Relaxed point defects in YTaN2 (Pnma)

Each is one defect in a periodic cell, named by the atoms that it adds and removes. Nearby atoms may have rearranged, and its site needn't be the most stable one. Unless it was free, the lattice is the bulk crystal's, which may come from another functional.

O in place of one N atom (N47OTa24Y24), relaxed in r2SCAN:
96
Lattice="-5.65 -9.6831 0 0 -19.3661 0 11.2999 9.6831 11.0037" pbc="T T T"
N -1.458 -21.79 0.033
N -1.468 -18.559 0.02
N -1.458 -15.328 0.033
N -1.458 -12.098 0.032
N -1.455 -8.876 0.031
N -1.458 -5.654 0.032
Ta -2.374 -23.396 1.257
Ta -2.377 -20.191 1.267
Ta -2.377 -16.927 1.267
Ta -2.374 -13.722 1.257
Ta -2.375 -10.489 1.26
Ta -2.375 -7.264 1.26
Y 0.493 -18.559 1.49
Y 0.502 -15.331 1.497
Y 0.5 -12.103 1.498
Y 0.498 -8.876 1.497
Y 0.5 -5.65 1.498
Y 0.502 -2.421 1.497
N -0.918 -20.179 2.668
N -0.918 -16.94 2.668
N -0.917 -13.717 2.664
N -0.921 -10.489 2.666
N -0.921 -7.263 2.666
N -0.917 -4.035 2.664
N 1.907 -16.946 2.835
N 1.906 -13.718 2.839
N 1.902 -10.493 2.837
N 1.902 -7.259 2.837
N 1.906 -4.035 2.839
N 1.907 -0.807 2.835
Y 3.325 -15.33 4.001
Y 3.323 -12.103 4.007
Y 3.312 -8.876 3.994
Y 3.323 -5.65 4.007
Y 3.325 -2.422 4.001
Y 3.321 0.807 4.011
Ta 0.451 -20.17 4.237
Ta 0.451 -16.948 4.237
Ta 0.451 -13.722 4.243
Ta 0.446 -10.488 4.245
Ta 0.446 -7.264 4.245
Ta 0.451 -4.03 4.243
N 1.363 -21.786 5.466
N 1.365 -18.559 5.507
N 1.363 -15.332 5.466
N 4.286 -13.715 5.534
N 1.362 -12.105 5.467
N 4.276 -10.471 5.532
N 1.361 -8.876 5.47
N 4.276 -7.281 5.532
N 1.362 -5.647 5.467
N 4.286 -4.037 5.534
N 4.279 -0.812 5.538
N 4.279 2.426 5.538
Ta 5.174 -8.876 6.72
Ta 5.198 -15.326 6.758
Ta 5.201 -12.094 6.764
Ta 5.201 -5.659 6.764
Ta 5.198 -2.427 6.758
Ta 5.197 0.807 6.755
Y 2.335 -20.182 6.998
Y 2.335 -16.936 6.998
Y 2.326 -13.717 7.002
Y 2.32 -10.489 7.001
Y 2.32 -7.263 7.001
Y 2.326 -4.035 7.002
N 3.719 -18.559 8.166
N 3.746 -15.328 8.166
N 3.745 -12.1 8.167
N 3.767 -8.876 8.17
N 3.745 -5.652 8.167
N 3.746 -2.425 8.166
N 6.57 -15.327 8.338
N 6.571 -12.079 8.337
N 6.571 -5.673 8.337
N 6.57 -2.425 8.338
N 6.568 0.807 8.338
O 6.556 -8.876 8.355
Y 5.163 -16.937 9.494
Y 5.155 -13.713 9.504
Y 5.137 -10.497 9.512
Y 5.137 -7.256 9.512
Y 5.155 -4.039 9.504
Y 5.163 -0.816 9.494
Ta 8.029 -12.094 9.745
Ta 8.029 -5.658 9.745
Ta 8.022 -2.421 9.745
Ta 8.027 0.807 9.747
Ta 8.022 4.035 9.745
Ta 8.1 -8.876 9.812
N 7.114 -13.715 10.969
N 7.109 -10.485 10.961
N 7.109 -7.267 10.961
N 7.114 -4.037 10.969
N 7.11 -0.807 10.967
N 7.11 2.421 10.967

As in place of one N atom (AsN47Ta24Y24), relaxed in r2SCAN:
96
Lattice="-5.65 -9.6831 0 0 -19.3661 0 11.2999 9.6831 11.0037" pbc="T T T"
N -1.468 -21.79 0.038
N -1.445 -18.559 0.04
N -1.468 -15.329 0.038
N -1.465 -12.107 0.042
N -1.455 -8.876 0.029
N -1.465 -5.645 0.042
Ta -2.371 -23.403 1.248
Ta -2.379 -20.149 1.236
Ta -2.379 -16.97 1.236
Ta -2.371 -13.716 1.248
Ta -2.373 -10.493 1.229
Ta -2.373 -7.26 1.229
Y 0.501 -18.559 1.523
Y 0.495 -15.31 1.454
Y 0.499 -12.101 1.495
Y 0.508 -8.876 1.491
Y 0.499 -5.651 1.495
Y 0.495 -2.442 1.454
N -0.933 -20.202 2.642
N -0.933 -16.917 2.642
N -0.895 -10.512 2.639
N -0.895 -7.24 2.639
N -0.933 -13.707 2.654
N -0.933 -4.046 2.654
N 1.906 -16.874 2.795
N 1.906 -13.707 2.818
N 1.919 -10.483 2.837
N 1.919 -7.269 2.837
N 1.906 -4.046 2.818
N 1.906 -0.878 2.795
Y 3.511 0.807 3.857
Y 3.336 -15.339 4.007
Y 3.302 -12.122 4.001
Y 3.356 -8.876 4.006
Y 3.302 -5.63 4.001
Y 3.336 -2.413 4.007
Ta 0.417 -20.408 4.166
Ta 0.417 -16.71 4.166
Ta 0.442 -13.711 4.219
Ta 0.48 -10.501 4.237
Ta 0.48 -7.251 4.237
Ta 0.442 -4.041 4.219
As 1.463 -18.559 5.39
N 1.358 -21.856 5.481
N 1.358 -15.262 5.481
N 4.286 -13.728 5.546
N 1.357 -12.096 5.478
N 4.275 -10.516 5.539
N 1.363 -8.876 5.472
N 4.275 -7.236 5.539
N 1.357 -5.656 5.478
N 4.286 -4.024 5.546
N 4.333 -0.813 5.533
N 4.333 2.427 5.533
Ta 5.205 -15.32 6.766
Ta 5.188 -12.117 6.775
Ta 5.102 -8.876 6.828
Ta 5.188 -5.635 6.775
Ta 5.205 -2.433 6.766
Ta 5.191 0.807 6.766
Y 2.318 -13.699 7.007
Y 2.309 -10.494 7.014
Y 2.309 -7.259 7.014
Y 2.318 -4.054 7.007
Y 2.381 -20.26 7.126
Y 2.381 -16.858 7.126
N 3.742 -18.559 8.182
N 3.76 -15.293 8.191
N 3.74 -12.102 8.177
N 3.696 -8.876 8.209
N 3.74 -5.65 8.177
N 3.76 -2.459 8.191
N 6.569 -15.333 8.344
N 6.569 -2.419 8.344
N 6.556 0.807 8.344
N 6.568 -12.12 8.353
N 6.536 -8.876 8.388
N 6.568 -5.632 8.353
Y 5.142 -16.945 9.514
Y 5.145 -13.714 9.506
Y 5.145 -10.497 9.523
Y 5.145 -7.256 9.523
Y 5.145 -4.038 9.506
Y 5.142 -0.808 9.514
Ta 8.018 -12.123 9.779
Ta 8.003 -8.876 9.766
Ta 8.018 -5.629 9.779
Ta 8.015 -2.419 9.753
Ta 7.991 0.807 9.775
Ta 8.015 4.033 9.753
N 7.101 -13.716 10.961
N 7.096 -10.502 10.973
N 7.096 -7.251 10.973
N 7.101 -4.037 10.961
N 7.095 -0.806 10.965
N 7.095 2.42 10.965

C in place of one N atom (CN47Ta24Y24), relaxed in r2SCAN:
96
Lattice="-5.65 -9.6831 0 0 -19.3661 0 11.2999 9.6831 11.0037" pbc="T T T"
N -1.463 -21.784 0.038
N -1.459 -18.558 0.04
N -1.463 -15.331 0.038
N -1.461 -12.1 0.032
N -1.462 -8.875 0.033
N -1.461 -5.649 0.032
Ta -2.369 -23.399 1.262
Ta -2.363 -20.163 1.268
Ta -2.363 -16.953 1.268
Ta -2.369 -13.717 1.262
Ta -2.37 -10.492 1.261
Ta -2.37 -7.258 1.261
Y 0.515 -18.558 1.515
Y 0.504 -15.329 1.504
Y 0.506 -12.1 1.497
Y 0.505 -8.875 1.497
Y 0.506 -5.65 1.497
Y 0.504 -2.42 1.504
N -0.912 -20.16 2.678
N -0.911 -16.956 2.678
N -0.914 -13.716 2.671
N -0.912 -10.489 2.661
N -0.912 -7.26 2.661
N -0.914 -4.033 2.671
N 1.911 -16.92 2.84
N 1.91 -13.706 2.838
N 1.911 -10.485 2.84
N 1.911 -7.264 2.84
N 1.91 -4.043 2.838
N 1.911 -0.829 2.84
Y 3.336 -15.329 4
Y 3.332 -12.101 4.003
Y 3.326 -8.875 4.003
Y 3.333 -5.648 4.003
Y 3.336 -2.42 4
Y 3.332 0.808 3.992
Ta 0.459 -10.489 4.245
Ta 0.459 -7.26 4.245
Ta 0.488 -20.225 4.296
Ta 0.488 -16.89 4.296
Ta 0.462 -13.68 4.252
Ta 0.462 -4.069 4.252
N 1.358 -21.808 5.441
C 1.306 -18.558 5.387
N 1.358 -15.307 5.441
N 4.284 -13.723 5.547
N 1.37 -12.094 5.463
N 4.278 -10.5 5.546
N 1.369 -8.875 5.467
N 4.278 -7.25 5.546
N 1.37 -5.656 5.463
N 4.284 -4.027 5.547
N 4.299 -0.807 5.544
N 4.299 2.424 5.544
Ta 5.198 -8.875 6.721
Ta 5.191 -15.333 6.759
Ta 5.185 -12.122 6.753
Ta 5.185 -5.627 6.753
Ta 5.191 -2.417 6.759
Ta 5.191 0.808 6.754
Y 2.33 -20.174 7.016
Y 2.33 -16.942 7.016
Y 2.319 -13.716 7.003
Y 2.324 -10.487 7.006
Y 2.324 -7.263 7.006
Y 2.319 -4.033 7.003
N 3.746 -18.558 8.17
N 3.746 -15.325 8.17
N 3.743 -12.106 8.166
N 3.739 -8.875 8.174
N 3.743 -5.643 8.166
N 3.746 -2.425 8.17
N 6.57 -15.332 8.338
N 6.571 -12.107 8.329
N 6.571 -8.875 8.334
N 6.571 -5.643 8.329
N 6.57 -2.417 8.338
N 6.566 0.808 8.34
Y 5.151 -16.944 9.506
Y 5.152 -13.715 9.505
Y 5.152 -10.484 9.491
Y 5.152 -7.265 9.491
Y 5.152 -4.034 9.505
Y 5.151 -0.805 9.506
Ta 8.025 -12.103 9.746
Ta 8.022 -8.875 9.743
Ta 8.025 -5.646 9.746
Ta 8.023 -2.416 9.746
Ta 8.023 0.808 9.743
Ta 8.023 4.033 9.746
N 7.117 -13.717 10.971
N 7.12 -10.489 10.971
N 7.12 -7.26 10.971
N 7.117 -4.033 10.971
N 7.113 -0.805 10.974
N 7.113 2.422 10.974

Se in place of one N atom (N47SeTa24Y24), relaxed in r2SCAN:
96
Lattice="-5.65 -9.6831 0 0 -19.3661 0 11.2999 9.6831 11.0037" pbc="T T T"
N -1.464 -21.788 0.033
N -1.443 -18.558 0.033
N -1.464 -15.327 0.033
N -1.464 -12.108 0.043
N -1.452 -8.875 0.026
N -1.464 -5.642 0.043
Ta -2.384 -20.154 1.235
Ta -2.384 -16.962 1.235
Ta -2.375 -10.487 1.23
Ta -2.375 -7.262 1.23
Ta -2.372 -23.401 1.253
Ta -2.372 -13.714 1.253
Y 0.495 -18.558 1.519
Y 0.499 -15.309 1.452
Y 0.499 -12.101 1.5
Y 0.509 -8.875 1.493
Y 0.499 -5.648 1.5
Y 0.499 -2.44 1.452
N -0.936 -20.213 2.637
N -0.936 -16.902 2.637
N -0.893 -10.512 2.643
N -0.893 -7.237 2.643
N -0.931 -13.705 2.655
N -0.931 -4.044 2.655
N 1.907 -16.887 2.803
N 1.908 -13.71 2.82
N 1.92 -10.483 2.84
N 1.92 -7.267 2.84
N 1.908 -4.04 2.82
N 1.907 -0.862 2.803
Y 3.528 0.808 3.842
Y 3.337 -15.337 4.009
Y 3.296 -12.123 4.001
Y 3.357 -8.875 4.007
Y 3.297 -5.627 4.001
Y 3.337 -2.412 4.009
Ta 0.398 -20.407 4.151
Ta 0.398 -16.708 4.15
Ta 0.44 -13.732 4.221
Ta 0.481 -10.496 4.241
Ta 0.481 -7.253 4.24
Ta 0.44 -4.018 4.221
Se 1.486 -18.558 5.398
N 1.366 -21.839 5.486
N 1.365 -15.276 5.486
N 4.286 -13.724 5.547
N 1.36 -12.099 5.476
N 4.29 -10.502 5.539
N 1.373 -8.875 5.469
N 4.29 -7.247 5.539
N 1.361 -5.65 5.476
N 4.286 -4.026 5.547
N 4.319 -0.806 5.535
N 4.319 2.423 5.535
Ta 5.212 -15.314 6.761
Ta 5.198 -12.107 6.777
Ta 5.198 -5.642 6.777
Ta 5.211 -2.435 6.761
Ta 5.198 0.808 6.763
Ta 5.1 -8.875 6.864
Y 2.325 -13.694 7.008
Y 2.311 -10.494 7.009
Y 2.311 -7.255 7.009
Y 2.325 -4.055 7.007
Y 2.394 -20.268 7.149
Y 2.394 -16.848 7.149
N 3.743 -18.558 8.177
N 3.763 -15.29 8.189
N 3.744 -12.097 8.178
N 3.697 -8.875 8.206
N 3.744 -5.652 8.178
N 3.763 -2.46 8.189
N 6.572 -15.331 8.341
N 6.572 -2.418 8.341
N 6.559 0.808 8.34
N 6.573 -12.12 8.356
N 6.545 -8.875 8.376
N 6.573 -5.63 8.356
Y 5.148 -16.943 9.511
Y 5.149 -13.713 9.505
Y 5.151 -10.499 9.535
Y 5.151 -7.25 9.535
Y 5.149 -4.036 9.505
Y 5.147 -0.806 9.511
Ta 8.023 -2.415 9.748
Ta 8.023 4.032 9.748
Ta 8.024 -12.125 9.781
Ta 8.015 -8.875 9.773
Ta 8.024 -5.624 9.781
Ta 7.994 0.808 9.772
N 7.105 -13.714 10.964
N 7.095 -10.501 10.978
N 7.095 -7.248 10.978
N 7.104 -4.036 10.964
N 7.099 -0.804 10.968
N 7.098 2.421 10.968

B in place of one N atom (BN47Ta24Y24), relaxed in r2SCAN:
96
Lattice="-5.65 -9.6831 0 0 -19.3661 0 11.2999 9.6831 11.0037" pbc="T T T"
N -1.463 -21.783 0.04
N -1.459 -18.558 0.043
N -1.463 -15.332 0.04
N -1.459 -12.103 0.032
N -1.463 -8.875 0.037
N -1.459 -5.647 0.032
Ta -2.37 -23.398 1.258
Ta -2.359 -20.165 1.262
Ta -2.359 -16.95 1.262
Ta -2.37 -13.717 1.258
Ta -2.371 -10.5 1.252
Ta -2.371 -7.249 1.252
Y 0.521 -18.558 1.53
Y 0.502 -15.327 1.502
Y 0.506 -12.098 1.494
Y 0.504 -8.875 1.495
Y 0.506 -5.652 1.494
Y 0.502 -2.422 1.502
N -0.916 -20.158 2.673
N -0.916 -16.958 2.673
N -0.916 -13.712 2.669
N -0.908 -10.493 2.653
N -0.908 -7.257 2.653
N -0.916 -4.037 2.669
N 1.915 -16.897 2.827
N 1.909 -13.702 2.836
N 1.914 -10.483 2.839
N 1.914 -7.266 2.839
N 1.909 -4.047 2.836
N 1.915 -0.852 2.827
Y 3.34 -15.333 4
Y 3.33 -12.104 4.003
Y 3.334 -8.875 4.005
Y 3.33 -5.646 4.003
Y 3.34 -2.416 4
Y 3.362 0.808 3.966
Ta 0.461 -13.668 4.246
Ta 0.463 -10.49 4.24
Ta 0.463 -7.26 4.24
Ta 0.462 -4.082 4.246
Ta 0.49 -20.278 4.301
Ta 0.49 -16.837 4.301
B 1.299 -18.557 5.347
N 1.351 -21.831 5.442
N 1.35 -15.284 5.442
N 4.286 -13.725 5.548
N 1.368 -12.09 5.464
N 4.272 -10.515 5.546
N 1.373 -8.875 5.472
N 4.272 -7.235 5.546
N 1.368 -5.659 5.464
N 4.286 -4.024 5.548
N 4.315 -0.809 5.544
N 4.315 2.426 5.544
Ta 5.185 -8.875 6.717
Ta 5.192 -15.331 6.764
Ta 5.182 -12.129 6.763
Ta 5.182 -5.621 6.763
Ta 5.192 -2.418 6.764
Ta 5.19 0.808 6.755
Y 2.345 -20.187 7.045
Y 2.345 -16.928 7.045
Y 2.316 -13.71 7.007
Y 2.324 -10.486 7.01
Y 2.324 -7.263 7.01
Y 2.317 -4.039 7.007
N 3.749 -18.558 8.171
N 3.746 -15.316 8.174
N 3.74 -12.108 8.169
N 3.731 -8.875 8.185
N 3.74 -5.641 8.169
N 3.746 -2.434 8.174
N 6.569 -15.333 8.339
N 6.57 -12.11 8.331
N 6.572 -8.875 8.326
N 6.57 -5.639 8.331
N 6.569 -2.416 8.339
N 6.563 0.808 8.34
Y 5.151 -16.945 9.509
Y 5.15 -13.715 9.509
Y 5.15 -10.481 9.487
Y 5.15 -7.268 9.487
Y 5.15 -4.035 9.509
Y 5.151 -0.804 9.508
Ta 8.019 -8.875 9.749
Ta 8.017 0.808 9.75
Ta 8.023 -12.106 9.753
Ta 8.023 -5.643 9.753
Ta 8.02 -2.416 9.751
Ta 8.02 4.032 9.751
N 7.114 -13.716 10.97
N 7.117 -10.488 10.971
N 7.117 -7.261 10.971
N 7.114 -4.033 10.97
N 7.106 -0.803 10.972
N 7.106 2.42 10.972

F in place of one N atom (FN47Ta24Y24), relaxed in r2SCAN:
96
Lattice="-5.65 -9.6831 0 0 -19.3661 0 11.2999 9.6831 11.0037" pbc="T T T"
N -1.444 -21.804 0.044
N -1.444 -15.311 0.044
N -1.456 -12.096 0.036
N -1.451 -8.875 0.034
N -1.456 -5.654 0.036
N -1.357 -18.558 0.054
Ta -2.371 -23.404 1.25
Ta -2.365 -20.202 1.225
Ta -2.365 -16.913 1.226
Ta -2.371 -13.712 1.25
Ta -2.378 -10.486 1.27
Ta -2.378 -7.263 1.27
Y 0.487 -18.558 1.504
Y 0.505 -15.332 1.505
Y 0.506 -12.1 1.496
Y 0.498 -8.875 1.488
Y 0.506 -5.649 1.496
Y 0.504 -2.418 1.505
N -0.912 -20.176 2.68
N -0.912 -16.939 2.68
N -0.916 -13.712 2.663
N -0.92 -10.486 2.67
N -0.92 -7.263 2.67
N -0.916 -4.037 2.663
N 1.915 -16.94 2.839
N 1.907 -13.717 2.836
N 1.899 -10.493 2.821
N 1.899 -7.257 2.821
N 1.907 -4.032 2.836
N 1.915 -0.809 2.839
Y 3.328 -15.325 4
Y 3.321 -12.096 3.99
Y 3.298 -8.875 3.958
Y 3.321 -5.654 3.99
Y 3.328 -2.424 4
Y 3.315 0.808 4.025
Ta 0.445 -20.176 4.242
Ta 0.445 -16.94 4.243
Ta 0.451 -13.725 4.247
Ta 0.449 -10.487 4.243
Ta 0.449 -7.262 4.243
Ta 0.451 -4.024 4.247
N 1.375 -21.788 5.463
N 1.375 -15.328 5.463
N 4.29 -13.71 5.535
N 1.363 -12.104 5.461
N 4.246 -10.466 5.516
N 1.353 -8.875 5.463
N 4.246 -7.283 5.516
N 1.363 -5.646 5.461
N 4.29 -4.04 5.535
N 4.285 -0.813 5.542
N 4.285 2.43 5.542
N 1.367 -18.558 5.557
Ta 5.111 -8.875 6.626
Ta 5.204 -15.32 6.759
Ta 5.206 -12.086 6.761
Ta 5.205 -5.663 6.76
Ta 5.204 -2.429 6.759
Ta 5.193 0.808 6.769
Y 2.368 -20.204 6.985
Y 2.368 -16.912 6.985
Y 2.333 -13.713 7.001
Y 2.314 -10.488 6.998
Y 2.314 -7.261 6.998
Y 2.333 -4.037 7.001
N 3.702 -18.558 8.2
N 3.752 -15.324 8.175
N 3.746 -12.097 8.167
N 3.798 -8.875 8.162
N 3.746 -5.652 8.167
N 3.752 -2.425 8.175
N 6.572 -15.322 8.334
N 6.573 -12.06 8.334
N 6.573 -5.69 8.333
N 6.572 -2.427 8.334
N 6.575 0.808 8.337
F 6.525 -8.874 8.397
Y 5.187 -16.929 9.504
Y 5.157 -13.714 9.502
Y 5.104 -10.524 9.536
Y 5.104 -7.225 9.536
Y 5.157 -4.036 9.502
Y 5.187 -0.82 9.504
Ta 8.021 -2.42 9.744
Ta 8.039 0.809 9.747
Ta 8.021 4.036 9.744
Ta 8.025 -12.087 9.751
Ta 8.025 -5.662 9.751
Ta 8.193 -8.874 9.951
N 7.08 -10.495 10.946
N 7.08 -7.254 10.946
N 7.117 -13.714 10.966
N 7.118 -4.035 10.966
N 7.122 -0.806 10.964
N 7.121 2.422 10.964

H in place of one N atom (HN47Ta24Y24), relaxed in r2SCAN:
96
Lattice="-5.65 -9.6831 0 0 -19.3661 0 11.2999 9.6831 11.0037" pbc="T T T"
N -1.464 -21.787 0.04
N -1.459 -18.561 0.041
N -1.462 -15.334 0.039
N -1.467 -12.098 0.032
N -1.461 -8.88 0.031
N -1.465 -5.659 0.03
Ta -2.378 -23.413 1.252
Ta -2.373 -20.172 1.26
Ta -2.369 -16.949 1.261
Ta -2.378 -13.714 1.256
Ta -2.383 -10.483 1.263
Ta -2.384 -7.277 1.26
Y 0.493 -15.335 1.506
Y 0.493 -12.099 1.49
Y 0.496 -8.88 1.487
Y 0.494 -5.66 1.488
Y 0.49 -2.427 1.505
Y 0.505 -18.564 1.555
N -0.934 -20.178 2.675
N -0.928 -16.941 2.676
N -0.929 -13.709 2.659
N -0.924 -10.487 2.667
N -0.92 -7.27 2.664
N -0.931 -4.052 2.659
N 1.9 -13.716 2.826
N 1.9 -10.487 2.838
N 1.904 -7.272 2.838
N 1.899 -4.048 2.827
N 1.907 -16.942 2.869
N 1.901 -0.823 2.884
Y 3.329 -15.339 4.004
Y 3.311 -12.115 4.001
Y 3.341 -8.882 4.012
Y 3.32 -5.647 4.004
Y 3.329 -2.419 4.006
Y 3.367 0.81 4.002
Ta 0.448 -13.706 4.233
Ta 0.453 -10.496 4.245
Ta 0.458 -7.265 4.239
Ta 0.446 -4.063 4.233
Ta 0.441 -20.34 4.285
Ta 0.446 -16.816 4.287
N 1.365 -2.472 5.449
H 1.327 -18.111 5.521
N 1.364 -15.288 5.458
N 1.36 -12.1 5.462
N 4.252 -10.534 5.535
N 1.371 -8.879 5.463
N 4.261 -7.23 5.538
N 1.357 -5.663 5.46
N 4.284 -4.025 5.546
N 4.277 -0.801 5.545
N 4.287 2.416 5.543
N 4.284 -13.739 5.552
Ta 5.271 -8.883 6.649
Ta 5.197 -12.124 6.744
Ta 5.202 -15.339 6.759
Ta 5.196 -5.619 6.753
Ta 5.201 -2.422 6.757
Ta 5.195 0.805 6.759
Y 2.324 -13.702 7.003
Y 2.344 -10.485 6.997
Y 2.349 -7.275 6.998
Y 2.322 -4.052 7.002
Y 2.372 -20.219 7.091
Y 2.37 -16.896 7.087
N 3.782 -8.885 8.125
N 3.76 -18.56 8.176
N 3.753 -15.315 8.178
N 3.75 -12.105 8.165
N 6.614 -8.878 8.247
N 3.749 -5.651 8.168
N 3.748 -2.436 8.177
N 6.574 -15.34 8.338
N 6.574 -12.119 8.33
N 6.574 -5.635 8.334
N 6.573 -2.417 8.339
N 6.577 0.804 8.333
Y 5.165 -16.95 9.512
Y 5.154 -13.714 9.502
Y 5.16 -10.479 9.467
Y 5.158 -7.278 9.468
Y 5.153 -4.04 9.501
Y 5.164 -0.807 9.512
Ta 8.03 -2.407 9.744
Ta 8.045 0.802 9.722
Ta 8.03 4.017 9.745
Ta 8.028 -12.111 9.755
Ta 8.04 -8.874 9.761
Ta 8.029 -5.647 9.757
N 7.109 -13.726 10.966
N 7.109 -10.495 10.961
N 7.108 -7.263 10.962
N 7.111 -4.031 10.965
N 7.117 -0.795 10.986
N 7.118 2.401 10.98

Cl in place of one N atom (ClN47Ta24Y24), relaxed in r2SCAN:
96
Lattice="-5.65 -9.6831 0 0 -19.3661 0 11.2999 9.6831 11.0037" pbc="T T T"
N -1.46 -21.789 0.031
N -1.445 -18.558 0.031
N -1.46 -15.326 0.031
N -1.463 -12.106 0.042
N -1.45 -8.875 0.027
N -1.463 -5.644 0.042
Ta -2.388 -20.161 1.238
Ta -2.388 -16.955 1.238
Ta -2.378 -10.48 1.236
Ta -2.378 -7.269 1.235
Ta -2.376 -23.404 1.255
Ta -2.376 -13.711 1.255
Y 0.491 -18.558 1.517
Y 0.499 -15.315 1.463
Y 0.495 -12.102 1.503
Y 0.507 -8.875 1.495
Y 0.495 -5.648 1.503
Y 0.499 -2.434 1.462
N -0.934 -20.217 2.643
N -0.934 -16.899 2.643
N -0.93 -13.705 2.658
N -0.898 -10.505 2.653
N -0.898 -7.244 2.652
N -0.93 -4.044 2.658
N 1.91 -16.92 2.825
N 1.907 -13.716 2.822
N 1.915 -10.485 2.841
N 1.915 -7.265 2.841
N 1.907 -4.033 2.823
N 1.91 -0.829 2.825
Y 3.507 0.809 3.857
Y 3.333 -15.336 4.007
Y 3.292 -12.121 4
Y 3.348 -8.875 4.005
Y 3.292 -5.629 4
Y 3.333 -2.413 4.008
Ta 0.387 -20.374 4.162
Ta 0.388 -16.742 4.162
Ta 0.435 -13.749 4.226
Ta 0.472 -10.492 4.246
Ta 0.472 -7.257 4.246
Ta 0.435 -4.001 4.226
Cl 1.508 -18.558 5.42
N 1.368 -21.806 5.479
N 1.368 -15.31 5.479
N 4.283 -13.718 5.547
N 1.362 -12.106 5.468
N 4.291 -10.49 5.54
N 1.378 -8.875 5.463
N 4.291 -7.26 5.54
N 1.362 -5.644 5.469
N 4.283 -4.031 5.547
N 4.285 -0.798 5.539
N 4.284 2.415 5.539
Ta 5.213 -15.314 6.752
Ta 5.206 -12.096 6.776
Ta 5.206 -5.654 6.776
Ta 5.213 -2.436 6.752
Ta 5.199 0.808 6.754
Ta 5.111 -8.875 6.864
Y 2.329 -13.695 7.008
Y 2.311 -10.494 7.001
Y 2.311 -7.255 7.001
Y 2.329 -4.054 7.008
Y 2.4 -20.26 7.148
Y 2.4 -16.856 7.148
N 3.743 -18.558 8.172
N 3.757 -15.297 8.182
N 3.745 -12.094 8.177
N 3.715 -8.875 8.191
N 3.745 -5.655 8.177
N 3.757 -2.453 8.183
N 6.572 -15.33 8.336
N 6.569 -8.875 8.332
N 6.571 -2.419 8.336
N 6.563 0.808 8.332
N 6.576 -12.117 8.352
N 6.576 -5.632 8.352
Y 5.153 -16.944 9.506
Y 5.152 -13.714 9.501
Y 5.158 -10.498 9.537
Y 5.158 -7.251 9.536
Y 5.152 -4.035 9.501
Y 5.153 -0.805 9.506
Ta 8.027 -2.412 9.745
Ta 8.028 4.029 9.745
Ta 8.029 -12.124 9.779
Ta 8.027 -8.875 9.775
Ta 8.029 -5.625 9.779
Ta 8.003 0.808 9.763
N 7.104 -13.715 10.965
N 7.096 -10.5 10.976
N 7.096 -7.249 10.976
N 7.104 -4.034 10.965
N 7.101 -0.801 10.971
N 7.101 2.417 10.971

S in place of one N atom (N47STa24Y24), relaxed in r2SCAN:
96
Lattice="-5.65 -9.6831 0 0 -19.3661 0 11.2999 9.6831 11.0037" pbc="T T T"
N -1.463 -21.787 0.033
N -1.45 -18.558 0.034
N -1.463 -15.328 0.033
N -1.463 -12.106 0.04
N -1.454 -8.875 0.028
N -1.463 -5.643 0.041
Ta -2.379 -20.16 1.245
Ta -2.379 -16.956 1.245
Ta -2.373 -10.487 1.24
Ta -2.373 -7.263 1.24
Ta -2.371 -23.401 1.254
Ta -2.371 -13.714 1.254
Y 0.499 -18.558 1.514
Y 0.501 -15.316 1.467
Y 0.501 -12.101 1.501
Y 0.509 -8.875 1.496
Y 0.5 -5.648 1.501
Y 0.501 -2.433 1.467
N -0.929 -20.2 2.644
N -0.93 -16.916 2.644
N -0.927 -13.708 2.657
N -0.899 -10.504 2.65
N -0.899 -7.245 2.65
N -0.927 -4.041 2.657
N 1.91 -16.903 2.811
N 1.909 -13.713 2.826
N 1.917 -10.485 2.841
N 1.917 -7.265 2.841
N 1.909 -4.037 2.826
N 1.91 -0.846 2.811
Y 3.474 0.808 3.884
Y 3.337 -15.334 4.007
Y 3.306 -12.116 4.002
Y 3.349 -8.875 4.008
Y 3.306 -5.633 4.002
Y 3.337 -2.415 4.007
Ta 0.416 -20.348 4.181
Ta 0.416 -16.768 4.181
Ta 0.445 -13.731 4.227
Ta 0.473 -10.493 4.242
Ta 0.473 -7.256 4.242
Ta 0.445 -4.019 4.227
S 1.453 -18.558 5.413
N 1.366 -21.827 5.48
N 1.366 -15.289 5.48
N 4.288 -13.72 5.544
N 1.361 -12.102 5.473
N 4.284 -10.501 5.539
N 1.372 -8.875 5.468
N 4.284 -7.248 5.539
N 1.361 -5.648 5.473
N 4.288 -4.03 5.544
N 4.308 -0.806 5.536
N 4.308 2.423 5.536
Ta 5.209 -15.318 6.761
Ta 5.197 -12.106 6.775
Ta 5.122 -8.875 6.835
Ta 5.197 -5.644 6.775
Ta 5.209 -2.431 6.761
Ta 5.199 0.808 6.762
Y 2.325 -13.7 7.006
Y 2.314 -10.493 7.005
Y 2.314 -7.257 7.005
Y 2.325 -4.05 7.005
Y 2.381 -20.244 7.107
Y 2.381 -16.872 7.107
N 3.744 -18.558 8.174
N 3.756 -15.302 8.181
N 3.743 -12.099 8.175
N 3.711 -8.875 8.196
N 3.744 -5.651 8.175
N 3.756 -2.448 8.181
N 6.571 -15.331 8.341
N 6.571 -2.419 8.341
N 6.562 0.808 8.34
N 6.572 -12.114 8.351
N 6.552 -8.875 8.365
N 6.572 -5.635 8.351
Y 5.148 -16.944 9.509
Y 5.149 -13.715 9.505
Y 5.15 -10.496 9.529
Y 5.15 -7.253 9.529
Y 5.149 -4.034 9.505
Y 5.147 -0.805 9.509
Ta 8.023 -2.416 9.747
Ta 8.023 4.033 9.747
Ta 8.024 -12.119 9.769
Ta 8.017 -8.875 9.761
Ta 8.024 -5.63 9.77
Ta 8.003 0.808 9.762
N 7.107 -13.714 10.966
N 7.103 -10.497 10.976
N 7.103 -7.252 10.976
N 7.107 -4.035 10.966
N 7.104 -0.803 10.969
N 7.103 2.42 10.969
